Relaxed crystal structures

SrO (P63/mmc), relaxed in r2SCAN:
{"group": "P6_3/mmc", "cell": {"a": 3.616, "c": 18.22}, "sites": [["Sr", "2a", 0, 0, 0], ["Sr", "4f", "1/3", "2/3", 0.3353], ["O", "2b", 0, 0, 0.25], ["O", "4f", "1/3", "2/3", 0.5822]]}

Sr3SiO5 (P63mc), relaxed in r2SCAN:
{"group": "P6_3mc", "cell": {"a": 7.542, "c": 5.801}, "sites": [["Sr", "6c", 0.155, 0.845, 0.25], ["Si", "2b", "1/3", "2/3", 0.7818], ["O", "2b", "1/3", "2/3", 0.0671], ["O", "6c", 0.2145, 0.7855, 0.6892], ["O", "2a", 0, 0, -0.0023]]}
